Relaxed surfaces of Ti10CoSnSb4 (I422)

Miller indices refer to the conventional cell with roughly a = 10.5 Å, c = 5.2 Å. A slab's termination, or an adsorbate's site, needn't be the most stable one. Unless it was free, the lattice is the bulk crystal's, which may come from another functional.

A (101) slab with Cl added as an adsorbate (1 Cl, 4 Co, 16 Sb, 4 Sn and 40 Ti atoms, net moment 5.9 μB), relaxed in r2SCAN with the first 34 atoms held:
65
Lattice="10.4567 0 0 0 11.6935 0 0 0 24.0607" pbc="T T F"
Sn 5.157 4.587 5.93
Ti 0.734 3.981 6.381
Sb 6.921 0.881 6.482
Sb 1.541 6.841 6.463
Ti 9.643 1.352 6.747
Ti 4.288 7.128 6.673
Ti 1.889 0.344 7.247
Ti 7.129 5.983 7.307
Ti 3.025 4.693 7.767
Sb 3.509 9.709 7.827
Ti 8.391 10.579 7.913
Sb 8.785 3.809 7.997
Ti 6.049 3.195 8.221
Co 5.199 5.829 8.4
Ti 0.777 9.101 8.364
Ti 5.323 11.607 8.397
Co 10.434 11.661 8.385
Ti 0.067 5.784 8.459
Ti 5.958 8.522 8.611
Ti 0.829 2.702 8.669
Sb 3.563 2.116 8.804
Sb 8.713 7.942 8.777
Ti 8.11 1.289 9.155
Ti 2.874 7.212 9.151
Ti 2.308 11.582 9.916
Ti 7.57 5.721 10.019
Sb 6.959 10.748 10.426
Sb 1.758 4.98 10.475
Ti 4.481 4.293 10.59
Ti 9.655 10.163 10.677
Ti 5.217 1.141 10.777
Sn 10.405 1.172 10.787
Sn 5.176 7.017 10.774
Ti 10.445 7.048 10.784
Ti 4.43 9.713 10.898
Ti 9.711 3.897 10.975
Sb 6.991 3.2 11.076
Sb 1.735 9.13 11.13
Ti 2.344 2.479 11.556
Ti 7.534 8.299 11.65
Ti 8.101 0.965 12.411
Ti 2.893 6.885 12.394
Sb 3.478 0.242 12.782
Ti 6.072 5.462 12.835
Sb 8.805 6.076 12.755
Ti 0.719 11.354 12.956
Ti 5.282 2.387 13.073
Co 10.431 2.354 13.163
Co 5.236 8.194 13.195
Ti 0.097 8.269 13.166
Ti 6.003 10.786 13.2
Ti 0.84 4.998 13.332
Sb 3.603 4.387 13.637
Ti 3.197 9.286 13.624
Ti 8.279 3.513 13.765
Sb 8.725 10.159 13.765
Ti 1.899 2.212 14.257
Ti 7.166 7.815 14.345
Ti 4.437 6.822 14.836
Ti 9.509 1.07 14.886
Sb 6.767 1.424 15.091
Sb 1.736 7.312 15.068
Ti 6.097 4.355 15.219
Sn 10.382 3.621 15.624
Cl 6.249 6.534 16.51

A (321) slab (5 Co, 20 Sb, 5 Sn and 50 Ti atoms, net moment 2 μB), relaxed in r2SCAN with the first 30 atoms held:
80
Lattice="7.8435 0 0 3.4778 14.3814 0 0 0 26.4563" pbc="T T F"
Sb 5.327 4.708 11.106
Ti 4.639 7.72 11.136
Ti 6.427 1.821 11.151
Ti 2.759 9.989 11.199
Ti 2.612 5.075 11.326
Sn 4.351 12.265 11.326
Sb 3.922 0.658 11.496
Sb 8.273 11.607 12.424
Co 0 0 12.594
Ti 1.739 7.191 12.594
Ti 1.634 2.175 12.66
Ti 5.809 10.343 12.708
Ti 7.514 4.646 12.844
Sb 6.867 7.557 12.814
Ti 4.463 3.148 13.243
Ti 5.943 13.45 13.273
Sb 3.581 8.94 13.643
Ti 4.681 6.053 13.688
Ti 2.893 11.952 13.673
Ti 8.856 14.221 13.735
Sn 6.97 2.116 13.862
Ti 8.709 9.307 13.862
Sb 2.175 4.89 14.033
Sb 3.049 1.458 14.96
Co 6.097 4.232 15.131
Ti 7.836 11.423 15.131
Ti 0.585 0.193 15.245
Ti 7.731 6.407 15.197
Ti 5.767 8.878 15.381
Sb 5.121 11.789 15.35
Sb 3.917 3.448 7.216
Sb 5.925 13.555 7.541
Ti 8.563 7.962 7.786
Ti 8.633 13.128 7.751
Co 7.237 5.781 7.894
Ti 1.587 2.025 7.957
Ti 6.368 10.754 8.125
Ti 1.643 4.923 8.281
Sb 7.007 0.648 8.406
Sn 5.941 7.987 8.419
Ti 6.409 3.571 8.587
Ti 3.612 9.286 8.597
Ti 3.733 12.204 8.661
Ti 4.28 0.945 8.759
Ti 4.396 5.72 8.763
Sb 9.109 10.73 8.766
Sb 2.215 7.32 9.908
Ti 3.462 2.964 10.021
Co 5.245 10.125 10.111
Ti 6.891 12.429 10.08
Ti 7.514 6.178 10.15
Ti 1.382 0.446 10.271
Sb 8.577 3.36 10.366
Ti 7.629 9.158 10.648
Ti 9.708 13.344 10.642
Ti 2.631 7.346 15.765
Ti 8.58 3.293 15.854
Sb 9.722 13.131 16.128
Ti 5.53 1.741 16.257
Ti 2.957 10.273 16.265
Ti 3.598 4.035 16.365
Sn 5.16 6.361 16.353
Ti 6.986 13.54 16.426
Sb 8.248 9.168 16.606
Ti 6.588 4.256 17.54
Ti 2.691 1.169 17.711
Sb 8.933 5.836 17.7
Co 4.441 8.578 17.668
Ti 5.963 10.637 17.703
Ti 4.103 13.069 17.809
Sb 7.821 1.535 18.03
Ti 6.579 7.678 18.25
Ti 8.79 11.555 18.166
Ti 5.408 0.101 18.499
Ti 2.275 8.306 18.498
Ti 3.787 5.772 18.618
Ti 1.838 3.471 18.67
Sb 4.511 2.945 18.918
Sn 3.482 10.677 19.127
Sb 6.579 13.032 19.199

A (101) slab (3 Co, 12 Sb, 3 Sn and 30 Ti atoms, net moment 3.2 μB), relaxed in r2SCAN with the first 16 atoms held:
48
Lattice="7.8435 0 0 0.8731 7.7947 0 0 0 28.2724" pbc="T T F"
Sb 3.922 5.8 12.03
Ti 1.634 0.406 12.234
Ti 3.485 3.117 12.436
Sn 7.843 7.014 12.436
Ti 6.385 4.655 12.637
Sb 0.77 2.981 12.841
Ti 4.463 0.047 13.309
Ti 1.592 5.368 14.014
Sb 5.327 2.471 14.371
Ti 7.514 0.76 14.686
Ti 2.612 2.336 14.776
Co 6.97 6.233 14.776
Ti 4.505 5.084 14.866
Sb 3.049 7.447 15.181
Ti 7.555 3.687 15.538
Ti 4.681 0.241 16.242
Sb 5.674 7.275 7.321
Sn 0.863 0.944 7.596
Ti 5.196 4.595 7.738
Ti 3.518 1.931 7.845
Sb 2.411 4.513 8.09
Ti 8.21 6.417 8.338
Ti 6.195 1.559 8.723
Ti 3.334 6.98 9.185
Sb 7.06 4.032 9.733
Ti 1.436 2.319 10.007
Ti 4.323 3.905 10.02
Co 0.096 0.038 10.091
Ti 6.201 6.64 10.182
Sb 3.91 1.191 10.581
Ti 1.475 5.239 10.842
Ti 6.435 1.8 11.567
Sb 2.182 4.256 16.683
Ti 0.756 6.648 16.986
Sn 6.082 5.433 17.095
Ti 1.795 1.534 17.233
Ti 4.624 3.043 17.261
Sb 6.888 1.463 17.482
Ti 3.569 6.35 17.993
Ti 7.802 3.852 18.688
Sb 3.603 0.906 19.317
Co 5.19 4.558 19.347
Ti 6.709 6.953 19.274
Ti 2.905 3.628 19.421
Ti 0.751 0.95 19.561
Ti 5.84 2.485 20.023
Sb 1.379 5.973 20.025
Ti 4.197 6.092 20.596

A (100) slab (2 Co, 8 Sb, 2 Sn and 20 Ti atoms, net moment 5 μB), relaxed in r2SCAN:
32
Lattice="5.2339 0 0 0 10.4567 0 0 0 24.5042" pbc="T T F"
Ti 4.024 0.705 7.657
Ti 1.21 9.752 7.657
Sb 3.896 3.425 7.827
Sb 1.338 7.031 7.827
Ti 1.219 2.243 8.751
Ti 4.015 8.214 8.751
Ti 0 5.228 9.548
Co 0 0 9.617
Ti 2.617 5.228 9.555
Sn 2.617 0 9.862
Ti 4.05 2.287 10.461
Ti 1.184 8.17 10.461
Sb 1.326 3.512 11.268
Sb 3.908 6.945 11.268
Ti 1.233 0.817 12.084
Ti 4 9.639 12.084
Ti 3.85 4.411 12.42
Ti 1.383 6.046 12.42
Sb 3.943 1.717 13.236
Sb 1.291 8.74 13.236
Ti 1.433 2.941 14.043
Ti 3.801 7.515 14.043
Sn 0 5.228 14.642
Ti 0 0 14.949
Co 2.617 5.228 14.887
Ti 2.617 0 14.956
Ti 3.836 2.985 15.753
Ti 1.398 7.472 15.753
Sb 1.279 1.803 16.678
Sb 3.954 8.654 16.678
Ti 1.407 4.523 16.847
Ti 3.827 5.933 16.847

A (210) slab (5 Co, 20 Sb, 5 Sn and 50 Ti atoms, net moment 27.3 μB), relaxed in r2SCAN:
80
Lattice="5.2339 0 0 0 23.382 0 0 0 27.5066" pbc="T T F"
Ti 4.584 21.799 7.812
Sb 3.944 14.104 8.263
Sn 2.538 0.039 8.63
Sb 3.828 3.791 8.722
Ti 1.232 5.031 8.703
Sb 4.102 19.236 8.766
Ti 1.582 20.813 8.911
Ti 1.131 2.366 9.318
Ti 3.921 6.568 9.374
Ti 2.619 11.917 9.367
Ti 5.159 11.884 9.386
Ti 3.775 16.56 9.39
Co 0.006 23.364 9.383
Sb 3.844 9.458 9.652
Ti 1.355 14.617 9.69
Ti 1.46 17.957 9.858
Sb 1.298 7.049 10.53
Ti 3.88 1.622 10.641
Ti 3.98 21.565 10.674
Ti 2.566 4.636 11.236
Ti 5.173 4.666 11.198
Ti 3.818 13.975 11.189
Ti 1.196 9.758 11.26
Ti 1.307 22.986 11.325
Sb 1.281 20.185 11.524
Sb 1.277 12.533 11.591
Sn 0.063 16.295 11.591
Co 2.649 16.332 11.638
Ti 3.833 18.719 11.735
Ti 3.964 7.729 11.921
Sb 1.247 2.336 12.037
Ti 3.974 11.079 12.078
Sb 3.924 23.322 12.917
Ti 1.164 6.994 13.291
Ti 1.372 18.047 13.277
Ti 1.335 14.613 13.374
Ti 3.827 2.671 13.545
Sb 3.881 5.463 13.561
Sn 2.547 9.353 13.753
Co 5.179 9.353 13.753
Ti 2.614 21.044 13.753
Ti 5.219 21.044 13.753
Sb 3.881 13.242 13.946
Ti 3.827 16.034 13.961
Ti 1.335 4.092 14.132
Ti 1.372 0.659 14.23
Ti 1.164 11.712 14.216
Sb 3.924 18.766 14.589
Ti 3.974 7.626 15.429
Sb 1.247 16.37 15.469
Ti 3.964 10.977 15.586
Ti 3.833 23.369 15.771
Sn 0.063 2.411 15.915
Co 2.649 2.374 15.868
Sb 1.277 6.172 15.916
Sb 1.281 21.903 15.982
Ti 1.196 8.947 16.246
Ti 1.307 19.102 16.182
Ti 3.818 4.73 16.317
Ti 5.173 14.039 16.308
Ti 2.566 14.07 16.27
Ti 3.98 20.522 16.832
Ti 3.88 17.084 16.866
Sb 1.298 11.656 16.976
Ti 1.46 0.749 17.649
Ti 1.355 4.088 17.816
Sb 3.844 9.248 17.854
Ti 3.775 2.146 18.116
Ti 2.619 6.789 18.139
Ti 5.159 6.821 18.12
Ti 3.921 12.138 18.132
Co 0.006 18.724 18.123
Ti 1.131 16.34 18.188
Ti 1.582 21.275 18.595
Sb 4.102 22.851 18.741
Ti 1.232 13.675 18.803
Sb 3.828 14.915 18.785
Sn 2.538 18.667 18.877
Sb 3.944 4.601 19.244
Ti 4.584 20.289 19.695

A (411) slab (5 Co, 20 Sb, 5 Sn and 50 Ti atoms, net moment 6.1 μB), relaxed in r2SCAN with the first 24 atoms held:
80
Lattice="10.7846 0 0 1.2593 11.6255 0 0 0 25.1984" pbc="T T F"
Sb 10.462 8.042 10.707
Ti 2.535 4.428 10.86
Sn 3.164 10.241 10.86
Ti 7.467 8.743 11.001
Ti 6.391 1.564 11.915
Co 0 0 12.001
Ti 0.63 5.813 12.001
Sb 3.487 2.199 12.155
Ti 4.89 8.729 12.432
Ti 9.646 10.388 12.357
Sb 3.239 6.478 12.55
Ti 8.609 4.089 12.554
Sb 6.9 6.532 12.594
Ti 1.439 8.987 12.644
Ti 0.584 2.556 12.732
Ti 5.34 4.215 12.658
Sb 6.652 10.811 12.989
Sn 8.88 1.385 13.143
Ti 9.509 7.197 13.143
Ti 3.657 11.512 13.284
Ti 2.581 4.333 14.197
Co 6.974 2.769 14.284
Ti 7.604 8.582 14.284
Sb 10.462 4.968 14.437
Sb 1.377 8.619 7.483
Ti 9.562 11.578 7.484
Sb 10.787 1.013 7.806
Co 8.923 5.803 7.815
Ti 4.17 7.974 7.85
Sb 3.845 1.116 7.852
Ti 6.477 4.77 7.979
Ti 9.049 3.414 8.111
Ti 1.716 3.184 8.243
Sn 6.955 7.551 8.18
Ti 6.579 10.308 8.156
Ti 3.354 10.586 8.17
Sb 3.493 5.308 8.296
Ti 9.442 8.755 8.308
Ti 6.542 1.699 8.507
Ti 11.375 5.991 8.698
Ti 4.488 3.07 9.728
Ti 11.428 10.49 9.676
Co 5.142 8.919 9.755
Sb 8.53 11.089 9.937
Ti 2.552 7.622 10.047
Ti 8.636 6.012 10.063
Ti 1.603 1.341 10.24
Ti 9.187 1.433 10.349
Sb 7.084 3.68 10.341
Ti 5.324 6.266 10.275
Sb 10.666 3.797 10.365
Ti 5.639 11.486 10.421
Ti 4.574 1.534 14.638
Ti 11.892 11.493 14.743
Ti 4.857 6.919 14.818
Sb 10.275 9.191 14.842
Sb 3.129 9.32 14.843
Ti 7.151 0.103 14.969
Ti 1.564 6.974 15.012
Ti 7.593 5.327 15.112
Sb 1.594 1.984 15.218
Sn 5.029 4.18 15.391
Ti 9.432 2.625 15.539
Ti 5.715 9.992 15.485
Co 3.08 5.563 16.535
Ti 9.526 6.982 16.458
Ti 3.659 11.425 16.594
Ti 6.864 2.574 16.704
Ti 0.913 4.436 16.899
Sb 6.703 7.74 16.882
Ti 8.436 9.877 16.918
Ti 1.231 9.732 17.019
Ti 3.786 7.875 17.083
Sb 5.085 0.431 17.24
Sb 8.946 0.402 17.234
Ti 3.339 2.835 17.18
Ti 6.032 5.215 17.636
Ti 0.592 1.564 17.697
Sb 8.799 4.426 17.697
Sn 1.256 7.044 17.915

A (211) slab (3 Co, 12 Sb, 3 Sn and 30 Ti atoms, net moment 0.2 μB), relaxed in r2SCAN with the first 19 atoms held:
48
Lattice="7.8435 0 0 -2.6194 10.4617 0 0 0 24.8607" pbc="T T F"
Ti 2.759 10.029 10.536
Ti -0.33 4.447 10.837
Ti 4.463 2.897 10.861
Sn 6.97 1.745 11.212
Ti 1.739 6.976 11.212
Sb -0.976 7.278 11.513
Sb 2.175 4.395 12.05
Ti 4.681 5.607 11.997
Sb 3.049 0.841 12.117
Ti -2.034 10.007 12.086
Sb 3.581 8.419 12.653
Co 6.097 3.491 12.955
Ti 0.866 8.721 12.955
Ti 5.512 0.872 13.413
Ti 0.719 2.423 13.389
Ti -0.112 5.585 13.547
Ti 3.632 3.058 14.024
Ti 2.717 6.387 14.349
Ti 5.767 7.937 14.324
Sn -1.592 8.706 7.552
Ti 1.196 1.07 7.722
Sb 0.731 3.916 7.84
Ti 3.443 3.405 7.924
Ti 3.793 9.978 7.864
Sb 3.943 0.899 8.494
Ti 6.405 2.321 8.608
Sb 2.154 7.863 8.592
Ti -0.256 6.54 8.797
Sb 5.269 5.035 9.147
Ti 2.559 5.215 9.503
Co -2.553 10.434 9.488
Ti 4.709 7.85 9.821
Ti -0.114 9.362 9.916
Ti 1.669 2.203 10.045
Sn 5.199 5.251 14.593
Ti 2.691 0.069 14.71
Sb -0.067 0.303 15.004
Ti 6.637 3.024 15.324
Ti 2.953 9.085 15.436
Sb 0.404 7.951 15.697
Sb 1.218 4.435 15.847
Ti 1.851 1.863 16.214
Sb 4.563 1.442 16.319
Co 4.436 6.982 16.349
Ti 3.904 4.268 16.732
Ti -1.201 5.921 16.743
Ti -2.158 8.749 16.883
Ti 2.454 6.676 17.226

A (321) slab (5 Co, 20 Sb, 5 Sn and 50 Ti atoms, net moment 8.7 μB), relaxed in r2SCAN with the first 27 atoms held:
80
Lattice="7.8435 0 0 3.4778 14.3814 0 0 0 27.6682" pbc="T T F"
Sb 3.922 0.658 11.496
Sb 8.273 11.607 12.424
Co 0 0 12.594
Ti 1.739 7.191 12.594
Ti 1.634 2.175 12.66
Ti 5.809 10.343 12.708
Ti 7.514 4.646 12.844
Sb 6.867 7.557 12.814
Ti 4.463 3.148 13.243
Ti 5.943 13.45 13.273
Sb 3.581 8.94 13.643
Ti 4.681 6.053 13.688
Ti 2.893 11.952 13.673
Ti 8.856 14.221 13.735
Sn 6.97 2.116 13.862
Ti 8.709 9.307 13.862
Sb 2.175 4.89 14.033
Sb 3.049 1.458 14.96
Co 6.097 4.232 15.131
Ti 7.836 11.423 15.131
Ti 0.585 0.193 15.245
Ti 7.731 6.407 15.197
Ti 5.767 8.878 15.381
Sb 5.121 11.789 15.35
Ti 8.562 3.301 15.81
Ti 2.717 7.38 15.78
Sb 9.678 13.172 16.18
Sb 3.893 3.444 7.289
Sb 5.914 13.53 7.587
Ti 8.596 7.911 7.797
Ti 8.63 13.134 7.766
Co 7.274 5.763 7.888
Ti 6.359 10.749 8.141
Ti 1.676 4.934 8.313
Sn 5.941 7.979 8.272
Sb 7.012 0.649 8.463
Ti 3.618 9.271 8.574
Ti 3.706 12.211 8.641
Ti 6.357 3.529 8.65
Ti 4.275 0.926 8.758
Ti 4.411 5.719 8.79
Sb 9.101 10.726 8.753
Sb 2.25 7.317 9.938
Ti 3.525 2.978 10.064
Ti 7.515 6.189 10.121
Co 5.226 10.119 10.098
Ti 6.902 12.445 10.093
Ti 1.389 0.44 10.23
Sb 8.601 3.354 10.36
Ti 7.627 9.128 10.62
Ti 9.684 13.331 10.641
Ti 4.751 7.798 11.031
Ti 6.422 1.814 11.125
Sb 5.347 4.728 11.155
Ti 2.663 10.009 11.187
Sn 4.355 12.264 11.308
Ti 2.636 5.063 11.366
Ti 5.514 1.79 16.263
Ti 3.618 4.056 16.346
Ti 2.947 10.31 16.315
Sn 5.197 6.369 16.361
Ti 6.958 13.552 16.444
Sb 8.239 9.175 16.594
Ti 6.605 4.331 17.548
Sb 9.084 5.801 17.644
Co 4.306 8.559 17.6
Ti 2.691 1.224 17.719
Ti 5.909 10.61 17.763
Ti 4.111 13.1 17.802
Sb 7.794 1.558 18.013
Ti 8.692 11.549 18.157
Ti 6.805 7.513 18.255
Ti 5.343 0.187 18.517
Ti 2.172 8.355 18.585
Ti 1.827 3.452 18.679
Ti 3.899 5.893 18.704
Sb 4.524 3.027 18.936
Sn 3.357 10.812 19.242
Sb 6.552 13.056 19.229
Ti 4.721 8.381 19.787

A (301) slab (4 Co, 16 Sb, 4 Sn and 40 Ti atoms, net moment 9.5 μB), relaxed in r2SCAN with the first 24 atoms held:
64
Lattice="10.4567 0 0 5.2284 9.4325 0 0 0 26.0341" pbc="T T F"
Sb 12.166 4.934 11.04
Sb 13.976 8.116 10.984
Ti 11.243 7.847 11.501
Ti 7.516 1.321 11.632
Sn 5.228 2.898 11.737
Ti 10.457 2.898 11.737
Ti 7.516 4.475 11.843
Ti 6.015 7.381 11.974
Sb 1.709 0.862 12.435
Sb 8.748 7.113 12.491
Ti 4.442 0.489 12.882
Ti 2.94 3.603 13.152
Co 5.228 5.076 13.188
Ti 10.457 5.076 13.188
Ti 13.397 6.549 13.224
Ti 9.67 0.231 13.494
Sb 8.748 3.04 13.885
Sb 12.166 9.291 13.941
Ti 6.015 2.771 14.402
Ti 7.516 5.677 14.533
Sn 5.228 7.254 14.639
Ti 10.457 7.254 14.639
Ti 7.516 8.832 14.744
Ti 11.243 2.305 14.876
Ti 5.644 5.664 7.371
Ti 8.208 4.581 7.473
Ti 8.005 7.331 7.607
Co 10.26 5.586 7.762
Sb 3.576 3.919 7.925
Sb 1.535 0.526 7.974
Ti 4.26 1.155 8.216
Sn 10.6 8.054 8.421
Ti 11.313 3.467 8.63
Ti 12.821 6.373 8.791
Ti 5.156 7.8 8.787
Ti 6.028 3.149 9.115
Ti 7.395 0.302 9.178
Sb 8.741 2.796 9.581
Sb 6.961 6.001 9.692
Ti 9.716 5.662 9.964
Ti 8.249 8.676 10.186
Co 5.244 0.658 10.316
Ti 10.454 0.705 10.279
Ti 2.874 2.297 10.28
Ti 4.424 5.316 10.53
Sb 3.516 2.003 15.321
Sb 12.182 5.19 15.29
Ti 4.472 4.798 15.682
Co 0.04 0.038 16.106
Ti 5.203 0.029 16.1
Ti 13.379 7.947 16.1
Ti 8.219 1.563 16.239
Ti 9.666 4.563 16.254
Sb 6.947 4.162 16.887
Sb 8.741 7.332 16.879
Ti 2.144 0.498 17.228
Ti 6.008 7.065 17.216
Ti 5.116 2.295 17.514
Ti 2.405 3.617 17.455
Ti 11.43 6.832 17.537
Sn 10.46 2.242 17.795
Ti 14.768 8.978 18.225
Sb 6.806 0.131 18.323
Sb 3.66 6.075 18.314

A (101) slab (3 Co, 12 Sb, 3 Sn and 30 Ti atoms, net moment 0.9 μB), relaxed in r2SCAN with the first 21 atoms held:
48
Lattice="7.8435 0 0 0.8731 7.7947 0 0 0 28.5391" pbc="T T F"
Sb 3.922 5.8 11.625
Ti 1.634 0.406 11.828
Ti 3.485 3.117 12.03
Sn 7.843 7.014 12.03
Ti 6.385 4.655 12.232
Sb 0.77 2.981 12.436
Ti 4.463 0.047 12.904
Ti 1.592 5.368 13.609
Sb 5.327 2.471 13.965
Ti 7.514 0.76 14.28
Ti 2.612 2.336 14.371
Co 6.97 6.233 14.371
Ti 4.505 5.084 14.461
Sb 3.049 7.447 14.776
Ti 7.555 3.687 15.133
Ti 4.681 0.241 15.837
Sb 2.175 4.238 16.306
Ti 0.761 6.639 16.509
Ti 1.739 1.555 16.711
Sn 6.097 5.452 16.711
Ti 4.639 3.093 16.913
Sn 0.945 0.831 7.214
Ti 5.283 5.644 7.584
Sb 2.578 4.43 7.696
Ti 8.357 6.288 7.857
Ti 6.273 1.133 8.47
Ti 3.233 6.949 8.989
Sb 7.009 3.959 9.154
Ti 1.481 2.351 9.525
Ti 4.366 3.964 9.651
Co 0.89 7.79 9.669
Ti 6.202 6.597 9.873
Sb 3.915 1.203 10.11
Ti 1.44 5.172 10.422
Ti 6.402 1.829 11.166
Sb 6.886 1.461 17.056
Ti 3.565 6.327 17.551
Ti 7.803 3.844 18.267
Sb 3.591 0.923 18.723
Ti 6.682 7.048 18.834
Ti 0.825 0.861 19.082
Ti 2.741 3.556 19.144
Co 5.246 4.656 19.079
Sb 1.358 6.023 19.539
Ti 5.782 2.426 19.582
Ti 4.105 6.256 20.189
Ti 6.824 4.988 20.715
Sb 0.442 2.676 20.988

A (312) slab (5 Co, 20 Sb, 5 Sn and 50 Ti atoms, net moment 3.1 μB), relaxed in r2SCAN with the first 32 atoms held:
80
Lattice="7.8435 0 0 -3.4926 17.7782 0 0 0 25.8235" pbc="T T F"
Ti 4.463 2.567 11.174
Ti 4.639 7.601 11.226
Sn 6.97 1.369 11.291
Co 5.224 10.258 11.291
Ti -0.33 4.092 11.454
Ti -0.154 9.126 11.507
Ti -2.908 16.818 11.718
Sb 3.049 0.305 12.002
Sb 2.708 15.151 11.962
Ti 1.739 6.499 12.317
Ti 2.759 9.625 12.254
Ti -0.986 12.196 12.282
Ti -0.007 15.388 12.317
Sb 2.175 3.803 12.633
Sb -0.976 6.736 12.673
Ti 4.681 5.002 12.819
Ti 1.844 12.825 13.226
Ti 5.512 0.082 13.278
Co 6.097 2.739 13.343
Sn 4.351 11.628 13.343
Ti 4.894 14.35 13.506
Ti 0.719 1.606 13.559
Ti 5.809 9.299 13.77
Sb 3.581 7.631 14.014
Sb 0.429 10.563 14.054
Ti 3.632 2.105 14.306
Ti -0.112 4.676 14.335
Ti 0.866 7.868 14.369
Ti -0.881 16.757 14.369
Sb -0.444 14.062 14.685
Sb 4.248 16.994 14.725
Ti 2.061 15.261 14.871
Ti 1.097 1.178 7.824
Sb 3.944 0.798 8.213
Sb 0.681 4.026 8.422
Ti 3.42 3.42 8.453
Ti 6.312 2.266 8.832
Sn -1.686 8.843 9.105
Ti 3.765 15.431 9.225
Co -3.461 17.643 9.37
Ti -1.19 16.743 9.515
Ti 3.714 10.125 9.617
Ti -1.444 11.547 9.693
Sb 5.218 4.964 9.855
Ti -0.273 6.47 9.892
Sb 2.11 7.889 9.935
Ti 1.002 14.217 10.083
Ti 1.69 1.988 10.228
Ti 1.83 17.121 10.192
Ti 2.502 5.071 10.258
Sb 1.278 11.489 10.539
Sb -1.81 14.245 10.512
Ti 3.8 12.637 10.87
Sn 5.184 4.187 15.301
Ti 2.625 5.265 15.251
Ti 2.893 10.286 15.346
Co 3.356 13.068 15.408
Ti 6.604 1.827 15.539
Ti 5.807 6.889 15.49
Ti -1.87 11.88 15.688
Sb 4.527 0.117 16.151
Sb 1.215 2.941 16.324
Ti -2.776 14.89 16.29
Ti 1.784 0.251 16.434
Ti 0.022 9.304 16.432
Ti 1.003 12.429 16.548
Sb 0.406 6.553 16.828
Ti 2.938 7.725 16.856
Sb 5.159 9.454 16.851
Ti -0.063 15.508 17.072
Ti 3.886 2.778 17.195
Co 4.361 5.519 17.325
Ti 6.679 4.394 17.523
Ti 3.934 12.119 17.459
Sn 2.575 14.583 17.578
Ti 2.338 4.935 18.104
Ti 5.723 7.011 18.221
Sb 1.941 10.217 18.196
Ti -0.773 10.865 18.308
Sb -1.455 13.425 18.278

A (112) slab (5 Co, 20 Sb, 5 Sn and 50 Ti atoms, net moment 4.8 μB), relaxed in r2SCAN with the first 30 atoms held:
80
Lattice="7.8435 0 0 0 14.7881 0 0 0 27.2883" pbc="T T F"
Sn 6.97 0 11.717
Co 6.97 7.394 11.717
Sb 3.049 8.674 11.717
Sb 3.049 13.508 11.717
Ti 4.505 6.333 12.166
Ti 4.463 1.061 12.284
Sb 5.327 3.697 12.523
Ti 5.554 9.568 12.537
Ti 5.512 12.614 12.655
Ti 2.612 3.697 12.95
Ti 2.612 11.091 12.95
Ti 7.555 5.22 13.246
Ti 7.514 2.174 13.364
Sb 7.741 11.091 13.378
Ti 0.761 8.456 13.617
Ti 0.719 13.727 13.735
Co 6.097 0 14.184
Sb 2.175 1.28 14.184
Sb 2.175 6.114 14.184
Sn 6.097 7.394 14.184
Ti 3.632 13.727 14.633
Ti 3.59 8.456 14.751
Ti 4.681 2.174 15.004
Sb 4.454 11.091 14.99
Ti 4.639 5.22 15.122
Ti 1.739 3.697 15.417
Ti 1.739 11.091 15.417
Ti 6.682 12.614 15.713
Sb 6.867 3.697 15.845
Ti 6.64 9.568 15.831
Sb 6.952 3.616 7.483
Ti 6.288 0.788 7.745
Ti 4.45 12.078 7.967
Ti 4.297 3.761 8.055
Ti 7.355 12.875 8.122
Sb 1.672 11.122 8.193
Ti 1.177 2.067 8.637
Ti 1.406 4.983 8.579
Sn 7.779 7.423 8.979
Ti 2.431 8.6 8.962
Ti 2.263 13.803 8.972
Sb 3.832 1.302 9.14
Sb 3.875 6.229 9.13
Co 0.02 14.768 9.219
Ti 5.28 13.77 9.797
Ti 6.353 5.225 10.028
Ti 6.346 2.213 10.058
Ti 5.407 8.357 10.095
Sb 6.136 11.09 10.056
Ti 3.433 11.098 10.335
Ti 3.46 3.763 10.439
Ti 0.571 9.529 10.81
Ti 0.589 12.531 10.812
Sb 0.702 3.682 11.013
Ti 1.653 1.067 11.195
Ti 1.517 6.368 11.187
Ti 7.707 1.075 16.149
Ti 7.735 6.317 16.178
Sb 1.322 8.683 16.642
Sb 1.31 13.519 16.579
Sn 5.208 14.762 16.572
Co 5.264 7.389 16.696
Ti 2.711 1.034 17.185
Ti 2.72 6.27 17.168
Ti 3.856 9.528 17.447
Sb 3.601 3.65 17.527
Ti 3.761 12.539 17.523
Ti 0.801 3.653 17.947
Ti 5.737 5.408 18.032
Ti 1.037 11.184 18.01
Ti 5.869 2.081 18.193
Ti 6.721 8.278 18.284
Sb 6.083 11.088 18.359
Ti 6.802 13.797 18.56
Co 4.33 14.743 18.954
Sb 0.432 6.065 19.058
Sn 4.227 7.43 19.225
Sb 0.501 1.267 19.292
Ti 2.127 13.722 19.316
Ti 3.291 1.697 19.736
